Relaxed surfaces of Ca3Pt2 (P4/mbm)

Miller indices refer to the conventional cell with roughly a = 7.7 Å, c = 4.2 Å. A slab's termination, or an adsorbate's site, needn't be the most stable one. Unless it was free, the lattice is the bulk crystal's, which may come from another functional.

A (001) slab (18 Ca and 12 Pt atoms), relaxed in r2SCAN:
30
Lattice="7.6621 0 0 0 7.6621 0 0 0 27.471" pbc="T T F"
Ca 6.59 2.76 7.787
Ca 4.903 6.591 7.787
Ca 3.51 3.712 9.291
Ca 0.321 7.543 9.291
Pt 4.962 1.062 9.554
Pt 6.531 4.893 9.554
Pt 0.839 2.801 9.837
Pt 2.992 6.632 9.837
Ca 6.342 2.571 11.636
Ca 5.151 6.402 11.636
Ca 2.609 1.227 11.673
Ca 1.222 5.058 11.673
Ca 0 0 13.735
Pt 4.811 0.979 13.75
Pt 0.98 2.852 13.721
Ca 3.831 3.831 13.735
Pt 6.683 4.81 13.75
Pt 2.851 6.683 13.721
Ca 2.511 1.26 15.835
Ca 6.44 2.604 15.798
Ca 1.32 5.091 15.835
Ca 5.053 6.435 15.798
Pt 4.67 1.03 17.634
Pt 6.823 4.861 17.634
Pt 1.131 2.77 17.917
Pt 2.7 6.601 17.917
Ca 7.341 0.119 18.18
Ca 4.152 3.95 18.18
Ca 2.759 1.071 19.684
Ca 1.072 4.902 19.684

A (001) slab (18 Ca and 12 Pt atoms), relaxed in r2SCAN with the first 10 atoms held:
30
Lattice="7.6621 0 0 0 7.6621 0 0 0 25.3958" pbc="T T F"
Ca 0 0 11.66
Pt 4.813 0.982 11.66
Pt 0.982 2.85 11.66
Ca 3.831 3.831 11.66
Pt 6.681 4.813 11.66
Pt 2.85 6.681 11.66
Ca 2.586 1.245 13.735
Ca 6.417 2.586 13.735
Ca 1.245 5.076 13.735
Ca 5.076 6.417 13.735
Ca 0 0 7.12
Ca 3.831 3.831 7.12
Pt 4.798 0.967 7.687
Pt 0.967 2.864 7.687
Pt 6.696 4.798 7.687
Pt 2.864 6.696 7.687
Ca 2.573 1.258 9.519
Ca 6.404 2.573 9.519
Ca 1.258 5.089 9.519
Ca 5.089 6.404 9.519
Ca 0 0 15.791
Ca 3.831 3.831 15.791
Pt 4.814 0.983 15.94
Pt 0.983 2.848 15.94
Pt 6.679 4.814 15.94
Pt 2.848 6.679 15.94
Ca 2.526 1.305 17.764
Ca 6.357 2.526 17.764
Ca 1.305 5.136 17.764
Ca 5.136 6.357 17.764

A (210) slab (36 Ca and 24 Pt atoms), relaxed in r2SCAN:
60
Lattice="4.1503 0 0 0 34.2658 0 0 0 25.2998" pbc="T T F"
Ca 0 0.396 7.61
Ca 2.075 31.28 7.644
Ca 2.075 13.942 7.892
Ca 2.075 27.317 8.095
Ca 2.075 10.054 8.237
Pt 0 29.517 8.802
Pt 0 12.185 8.982
Ca 0 22.334 8.995
Pt 0 25.418 9.004
Ca 0 5.091 9.074
Pt 0 8.142 9.165
Pt 0 32.254 9.449
Pt 0 14.83 9.744
Pt 0 19.505 9.682
Pt 0 2.167 9.752
Ca 2.075 17.275 9.98
Ca 2.075 0.064 10.383
Ca 2.075 24.62 10.938
Ca 2.075 30.328 10.882
Ca 0 27.478 10.979
Ca 2.075 7.348 11.075
Ca 2.075 13.054 11.112
Ca 0 10.224 11.156
Ca 2.075 20.579 11.307
Ca 2.075 3.38 11.455
Pt 0 22.783 12.012
Pt 0 5.484 12.13
Pt 0 18.363 12.116
Pt 0 1.201 12.308
Ca 0 15.42 12.65
Ca 0 32.553 12.65
Pt 0 29.638 12.992
Pt 0 12.476 13.184
Pt 0 25.355 13.17
Pt 0 8.056 13.287
Ca 2.075 27.459 13.845
Ca 2.075 10.26 13.992
Ca 0 20.615 14.144
Ca 2.075 17.786 14.188
Ca 2.075 23.491 14.225
Ca 0 3.361 14.32
Ca 2.075 0.511 14.418
Ca 2.075 6.22 14.362
Ca 2.075 30.775 14.917
Ca 2.075 13.564 15.32
Pt 0 28.672 15.547
Pt 0 11.334 15.617
Pt 0 16.01 15.556
Pt 0 32.851 15.851
Pt 0 22.697 16.135
Ca 0 25.748 16.226
Pt 0 5.421 16.295
Ca 0 8.506 16.304
Pt 0 18.654 16.317
Pt 0 1.322 16.498
Ca 2.075 20.785 17.062
Ca 2.075 3.522 17.205
Ca 2.075 16.897 17.408
Ca 0 30.443 17.689
Ca 2.075 33.826 17.656

A (100) slab (24 Ca and 16 Pt atoms), relaxed in r2SCAN:
40
Lattice="4.1503 0 0 0 15.3242 0 0 0 30.3442" pbc="T T F"
Ca 0 11.916 7.508
Ca 2.075 1.182 8.781
Pt 0 6.816 8.759
Ca 2.075 8.886 8.752
Pt 0 14.409 8.819
Ca 2.075 5.012 9.85
Pt 0 10.574 10.201
Ca 2.075 12.772 10.178
Pt 0 2.765 10.357
Ca 0 7.659 11.357
Ca 0 0.038 11.462
Pt 0 4.809 12.235
Pt 0 12.439 12.341
Ca 2.075 2.646 12.543
Ca 2.075 10.258 12.564
Ca 2.075 6.424 13.907
Ca 2.075 14.056 13.971
Pt 0 1.013 14.223
Pt 0 8.659 14.206
Ca 0 3.858 15.139
Ca 0 11.466 15.205
Pt 0 6.665 16.138
Pt 0 14.311 16.121
Ca 2.075 1.268 16.374
Ca 2.075 8.9 16.437
Ca 2.075 5.066 17.78
Ca 2.075 12.679 17.801
Pt 0 2.886 18.003
Pt 0 10.515 18.109
Ca 0 15.286 18.882
Ca 0 7.665 18.987
Pt 0 12.559 19.987
Pt 0 4.75 20.143
Ca 2.075 2.552 20.166
Ca 2.075 10.312 20.494
Pt 0 0.915 21.525
Ca 2.075 6.438 21.593
Pt 0 8.508 21.585
Ca 2.075 14.142 21.563
Ca 0 3.408 22.836

A (201) slab (24 Ca and 16 Pt atoms), relaxed in r2SCAN:
40
Lattice="7.6621 0 0 0 11.2964 0 0 0 24.9077" pbc="T T F"
Ca 5.044 0.817 7.788
Pt 5.003 3.79 7.82
Ca 6.449 6.465 7.788
Pt 6.49 9.439 7.82
Ca 0.049 3.002 8.151
Ca 3.782 8.65 8.151
Ca 2.715 5.398 8.783
Ca 1.116 11.046 8.783
Pt 2.824 2.362 8.956
Pt 1.007 8.01 8.956
Pt 6.678 1.114 10.282
Pt 4.816 6.762 10.282
Ca 5.136 3.695 10.598
Ca 6.358 9.343 10.598
Ca 3.792 0.424 11.01
Ca 0.039 6.072 11.01
Ca 1.264 2.799 11.514
Ca 2.567 8.447 11.514
Pt 2.899 5.418 11.778
Pt 0.932 11.066 11.778
Pt 6.73 4.182 13.13
Pt 4.763 9.831 13.13
Ca 6.398 1.153 13.394
Ca 5.095 6.801 13.394
Ca 3.87 3.528 13.897
Ca 7.623 9.176 13.897
Ca 2.526 0.257 14.309
Ca 1.305 5.905 14.309
Pt 0.984 2.838 14.626
Pt 2.847 8.487 14.626
Pt 4.838 1.59 15.951
Pt 6.655 7.238 15.951
Ca 6.546 4.202 16.125
Ca 4.947 9.851 16.125
Ca 7.613 0.95 16.756
Ca 3.88 6.599 16.756
Pt 2.659 0.162 17.088
Ca 2.618 3.135 17.12
Pt 1.172 5.81 17.088
Ca 1.213 8.783 17.12

A (110) slab (18 Ca and 12 Pt atoms), relaxed in r2SCAN:
30
Lattice="4.1503 0 0 0 10.8358 0 0 0 31.2737" pbc="T T F"
Ca 0 10.538 7.505
Ca 2.075 2.776 8.592
Pt 0 8.289 9.036
Ca 2.075 6.378 9.903
Pt 0 1.317 10.039
Pt 0 4.065 10.25
Ca 2.075 9.901 10.269
Pt 0 8.129 11.712
Ca 2.075 2.705 11.997
Ca 0 5.464 12.855
Ca 0 10.83 12.954
Ca 2.075 8.124 13.881
Pt 0 2.732 14.245
Ca 2.075 0.964 15.637
Ca 2.075 4.494 15.637
Pt 0 6.728 15.637
Pt 0 9.522 15.637
Pt 0 2.732 17.029
Ca 2.075 8.124 17.392
Ca 0 10.83 18.32
Ca 0 5.464 18.419
Ca 2.075 2.705 19.276
Pt 0 8.129 19.562
Pt 0 4.065 21.024
Ca 2.075 9.901 21.005
Pt 0 1.317 21.235
Ca 2.075 6.378 21.37
Pt 0 8.289 22.238
Ca 2.075 2.776 22.681
Ca 0 10.538 23.769

A (211) slab (48 Ca and 32 Pt atoms), relaxed in r2SCAN:
80
Lattice="11.2964 0 0 -5.197 16.3257 0 0 0 25.5895" pbc="T T F"
Ca 11.012 0.008 7.477
Ca 0.132 7.354 8.511
Ca 2.787 15.397 8.61
Ca 8.718 4.53 8.707
Ca 0.37 12.693 8.749
Pt 3.774 3.427 8.785
Pt 8.26 7.346 8.806
Ca 3.835 11.413 8.821
Pt 6.771 11.641 8.782
Pt -0.157 15.501 8.766
Ca 5.351 5.851 8.89
Ca -2.893 14.01 8.945
Ca 0.825 3.268 8.953
Pt 9.43 1.696 9.138
Pt 5.355 14.008 9.124
Ca 6.288 2.008 9.239
Pt 1.102 10.034 9.269
Ca -1.954 10.134 9.251
Pt 2.333 5.702 9.387
Ca 3.052 0.938 10.02
Ca 6.187 9.12 10.051
Ca 2.823 8.172 10.915
Pt 6.791 4.369 11.011
Ca 5.873 16.308 11.005
Pt -1.502 12.508 11.084
Pt 8.037 0.368 11.18
Pt -0.228 8.502 11.19
Ca 3.724 4.158 11.493
Ca 0.447 5.548 11.535
Ca 8.5 6.832 11.549
Ca 6.742 12.338 11.482
Ca 3.497 13.688 11.484
Ca 0.22 15.02 11.532
Pt 5.436 6.71 11.707
Pt 4.143 10.747 11.701
Pt 1.09 2.579 11.819
Pt -2.819 14.851 11.791
Ca 9.392 2.969 11.921
Ca 1.12 11.141 11.928
Ca 6.113 1.955 12.79
Ca -2.161 10.091 12.8
Ca 2.832 0.905 13.661
Ca 5.856 9.077 13.669
Pt 2.863 9.467 13.771
Pt 1.574 13.521 13.799
Pt -0.191 1.299 13.889
Pt -1.484 5.336 13.882
Ca 6.749 5.215 14.04
Ca 3.505 6.498 14.054
Ca 0.228 7.888 14.096
Ca -1.465 13.352 14.058
Ca 6.554 14.684 14.105
Ca 3.31 16.034 14.108
Pt 4.18 3.544 14.4
Pt 7.212 11.678 14.409
Pt 0.257 15.864 14.506
Pt 8.457 7.677 14.578
Ca 4.178 12.064 14.585
Ca 1.129 3.874 14.675
Ca 9.062 2.926 15.539
Ca 0.9 11.108 15.569
Pt 1.619 6.344 16.202
Ca 5.906 1.912 16.339
Pt 2.85 2.012 16.321
Ca -2.336 10.039 16.351
Pt 5.818 10.35 16.451
Pt 4.697 14.364 16.466
Ca 3.127 8.778 16.636
Ca 1.648 14.362 16.644
Ca -1.399 6.196 16.7
Pt 8.477 0.405 16.807
Ca 0.117 0.633 16.768
Pt 6.988 4.7 16.783
Pt 0.178 8.619 16.804
Pt -1.088 12.871 16.824
Ca -1.615 15.679 16.84
Ca 6.53 7.516 16.883
Ca -4.032 12.975 16.98
Ca 3.82 4.692 17.078
Ca 4.237 12.038 18.113

A (310) slab (30 Ca and 20 Pt atoms), relaxed in r2SCAN:
50
Lattice="4.1503 0 0 0 24.2296 0 0 0 25.8933" pbc="T T F"
Pt 0 22.024 7.703
Ca 2.075 9.795 7.826
Ca 2.075 13.635 7.859
Ca 0 4.895 8.014
Ca 0 16.838 8.035
Ca 2.075 24.12 8.151
Pt 0 2.035 8.305
Ca 2.075 20.07 8.313
Pt 0 7.861 8.504
Pt 0 11.836 8.841
Pt 0 14.466 9.777
Ca 2.075 2.837 10.114
Pt 0 18.757 10.191
Ca 2.075 6.832 10.297
Ca 0 21.96 10.437
Pt 0 0.623 10.595
Ca 0 9.644 10.762
Ca 2.075 16.55 10.8
Ca 2.075 12.46 11.029
Pt 0 4.864 11.095
Ca 2.075 19.731 12.285
Pt 0 7.294 12.494
Ca 2.075 23.837 12.529
Pt 0 17.548 12.772
Ca 0 2.423 12.947
Ca 0 14.538 12.947
Pt 0 11.528 13.121
Ca 2.075 5.238 13.365
Pt 0 21.782 13.399
Ca 2.075 9.344 13.609
Pt 0 24.212 14.799
Ca 2.075 16.616 14.864
Ca 2.075 12.525 15.093
Ca 0 19.431 15.131
Pt 0 4.223 15.299
Ca 0 7.116 15.456
Ca 2.075 22.243 15.596
Pt 0 10.318 15.703
Ca 2.075 2.009 15.779
Pt 0 14.61 16.117
Pt 0 17.24 17.052
Pt 0 21.214 17.389
Pt 0 2.811 17.589
Ca 2.075 9.006 17.58
Ca 2.075 4.956 17.742
Ca 0 12.238 17.859
Ca 0 24.181 17.88
Ca 2.075 15.44 18.034
Ca 2.075 19.28 18.067
Pt 0 7.052 18.19

A (101) slab (18 Ca and 12 Pt atoms), relaxed in r2SCAN with the first 12 atoms held:
30
Lattice="7.6621 0 0 0 8.7139 0 0 0 25.8423" pbc="T T F"
Ca 2.586 4.06 11.034
Pt 6.681 8.185 11.159
Ca 3.831 7.322 11.627
Pt 0.982 6.459 12.094
Ca 5.076 1.87 12.22
Ca 1.245 0.692 12.858
Pt 4.813 4.817 12.984
Ca 0 3.953 13.452
Pt 2.85 3.09 13.919
Ca 6.417 7.215 14.045
Ca 2.586 6.037 14.683
Pt 6.681 1.448 14.809
Ca 4.007 4.628 7.798
Pt 6.498 6.083 7.868
Pt 1.09 4.708 8.577
Ca 5.111 8.472 8.652
Ca 1.159 7.4 9.274
Ca 0.141 2.138 9.375
Pt 4.874 2.616 9.529
Pt 2.82 1.012 10.242
Ca 6.391 5.195 10.463
Ca 3.846 0.534 15.195
Ca 4.995 3.792 15.818
Pt 1.021 8.437 15.913
Ca 1.424 2.617 16.404
Pt 4.911 6.736 16.573
Pt 2.751 5.055 17.319
Ca 0.002 5.879 17.251
Ca 6.368 0.349 17.479
Ca 2.761 7.747 18.148

A (111) slab (24 Ca and 16 Pt atoms), relaxed in r2SCAN with the first 16 atoms held:
40
Lattice="8.7139 0 0 1.9767 8.4868 0 0 0 27.9311" pbc="T T F"
Ca 4.654 7.153 11.957
Pt 2.255 5.249 12.225
Ca 1.499 2.4 13.028
Ca 4.76 3.779 13.028
Ca 8.022 5.159 13.028
Ca 10.106 8.022 13.028
Pt 7.266 2.309 13.832
Ca 4.867 0.405 14.099
Pt 5.623 6.151 14.676
Pt 3.897 8.325 14.676
Ca 2.677 5.584 15.252
Pt 8.992 3.68 15.52
Ca 8.236 0.83 16.323
Ca 2.784 2.21 16.323
Ca 6.046 3.589 16.323
Ca 8.129 6.453 16.323
Ca 8.418 3.224 7.614
Pt 7.549 0.715 8.44
Pt 5.777 2.947 8.44
Ca 4.701 0.273 8.729
Pt 4.279 6.856 9.176
Ca 1.377 1.042 9.685
Ca 3.437 3.962 9.718
Ca 6.672 5.348 9.685
Ca 9.984 6.692 9.718
Pt 9.28 3.908 10.357
Ca 6.871 1.996 10.883
Pt 3.889 1.416 11.353
Pt 7.607 7.71 11.353
Pt 5.335 0.777 17.037
Ca 4.87 7.325 17.33
Pt 3.609 4.552 18.001
Pt 1.883 6.725 18.001
Ca 9.429 4.027 18.494
Pt 7.099 2.177 18.853
Ca 4.171 1.996 19.414
Ca 8.236 7.853 19.414
Ca 0.787 0.356 19.788
Ca 5.87 4.929 19.788
Pt 5.461 7.794 20.064

A (301) slab (60 Ca and 40 Pt atoms), relaxed in r2SCAN:
100
Lattice="14.6197 0 0 0 15.3242 0 0 0 25.9496" pbc="T T F"
Ca 3.696 7.143 7.533
Ca 1.25 2.439 7.738
Ca 1.21 10.082 7.657
Pt 13.291 1.119 8.089
Pt 13.211 8.827 8.098
Ca 12.596 3.868 8.55
Ca 10.331 1.215 8.62
Pt 2.691 4.812 8.624
Ca 10.308 8.927 8.63
Ca 12.601 11.581 8.552
Pt 2.724 12.358 8.564
Ca 0.389 6.578 8.728
Ca 0.576 14.259 8.758
Pt 7.723 2.664 9.097
Pt 7.725 10.373 9.139
Ca 4.732 2.837 9.528
Pt 12.071 6.657 9.464
Ca 4.74 10.437 9.514
Pt 12.13 14.33 9.471
Ca 6.917 15.307 9.564
Ca 6.932 7.688 9.678
Ca 9.494 4.954 9.75
Pt 2.318 8.533 9.799
Ca 9.508 12.639 9.786
Pt 2.135 1.113 10.095
Pt 6.623 4.838 10.576
Pt 6.604 12.517 10.562
Ca 3.885 14.081 10.726
Ca 13.74 1.291 10.842
Ca 13.715 8.942 10.841
Ca 1.511 11.439 10.843
Ca 1.461 3.864 10.941
Ca 3.979 6.401 10.94
Pt 11.132 2.84 10.973
Pt 11.137 10.512 10.996
Pt 1.051 6.782 11.651
Pt 1.026 14.377 11.678
Ca 8.156 2.494 11.829
Ca 10.571 7.632 11.84
Ca 13 5.105 11.901
Ca 8.163 10.207 11.884
Ca 13.021 12.756 11.895
Ca 10.593 15.291 11.851
Pt 5.487 0.967 11.984
Pt 5.543 8.643 12.17
Pt 10.115 4.774 12.662
Pt 10.107 12.447 12.704
Ca 7.451 14.09 12.94
Ca 2.664 1.255 12.999
Ca 5.062 3.831 12.975
Ca 7.459 6.407 12.951
Ca 2.672 8.896 13.01
Ca 5.062 11.493 12.975
Pt 0.016 10.54 13.246
Pt 0.008 2.888 13.288
Pt 4.58 14.344 13.78
Ca 11.743 2.557 14.049
Pt 4.636 6.695 13.966
Ca 14.171 0.03 14.11
Ca 1.967 5.168 14.12
Ca 14.15 7.695 14.099
Ca 11.721 10.23 14.055
Ca 1.96 12.779 14.065
Pt 9.072 0.881 14.298
Pt 9.097 8.609 14.272
Ca 6.144 1.261 15.009
Ca 8.662 3.798 15.009
Pt 13.61 4.822 14.977
Pt 13.605 12.474 14.953
Ca 11.003 6.371 15.108
Ca 8.612 11.547 15.106
Ca 11.028 14.044 15.108
Ca 6.238 8.905 15.224
Pt 3.5 2.824 15.374
Pt 3.519 10.469 15.388
Pt 7.988 6.549 15.854
Ca 0.629 2.708 16.199
Ca 0.615 10.347 16.164
Pt 7.805 14.453 16.151
Ca 3.191 15.299 16.271
Ca 5.391 4.825 16.422
Ca 3.206 7.679 16.386
Ca 5.383 12.55 16.436
Pt 12.672 1.005 16.486
Pt 12.612 8.656 16.479
Pt 2.398 12.613 16.81
Pt 2.4 4.998 16.853
Ca 9.734 1.084 17.221
Ca 9.547 8.727 17.192
Pt 7.432 2.85 17.326
Ca 14.411 6.447 17.329
Ca 14.435 14.059 17.319
Ca 12.147 3.794 17.4
Pt 7.399 10.628 17.385
Ca 12.142 11.405 17.397
Pt 11.451 6.543 17.86
Pt 11.532 14.159 17.851
Ca 8.873 5.223 18.212
Ca 8.913 12.904 18.292
Ca 6.427 0.519 18.417

A (221) slab (30 Ca and 20 Pt atoms), relaxed in r2SCAN:
50
Lattice="10.8358 0 0 5.4179 9.9123 0 0 0 26.3625" pbc="T T F"
Ca 9.437 0.42 7.838
Pt 13.708 7.533 7.835
Ca 2.67 4.579 8.353
Ca 5.515 6.851 8.512
Ca 10.872 7.037 8.491
Pt 1.125 1.929 8.819
Pt 3.931 2.086 8.924
Ca 8.027 9.389 9.116
Ca 6.348 3.707 9.736
Pt 8.167 6.346 9.685
Ca 9.917 3.796 9.757
Pt 8.191 1.384 10.146
Ca 13.617 8.146 10.579
Ca 5.451 0.518 10.791
Pt 4.146 5.431 10.798
Pt 12.126 5.503 10.782
Ca 10.834 0.552 11.051
Ca 2.688 2.769 11.33
Ca 9.884 7.214 11.932
Pt 8.112 4.704 12.005
Ca 6.365 7.192 12.001
Pt 8.14 9.695 12.049
Ca 8.107 1.77 12.989
Pt 12.175 8.968 13.114
Ca 5.418 3.99 13.181
Ca 10.836 3.99 13.181
Pt 14.914 8.924 13.248
Ca 13.565 6.21 13.374
Pt 8.113 8.197 14.313
Ca 0.952 0.766 14.43
Ca 4.47 0.787 14.361
Pt 2.724 3.275 14.357
Ca 8.148 5.211 15.032
Ca 10.837 7.428 15.311
Pt 6.69 2.549 15.564
Pt 9.545 2.476 15.58
Ca 5.384 7.461 15.571
Ca 13.473 9.745 15.784
Pt 13.481 6.595 16.216
Ca 11.754 4.183 16.606
Ca 4.487 4.272 16.626
Pt 2.669 1.634 16.678
Ca 8.227 8.503 17.247
Pt 6.905 5.893 17.438
Pt 9.71 6.051 17.543
Ca 10.799 0.942 17.871
Ca 5.321 1.129 17.85
Ca 8.166 3.401 18.009
Pt 7.963 0.447 18.527
Ca 12.235 7.559 18.525
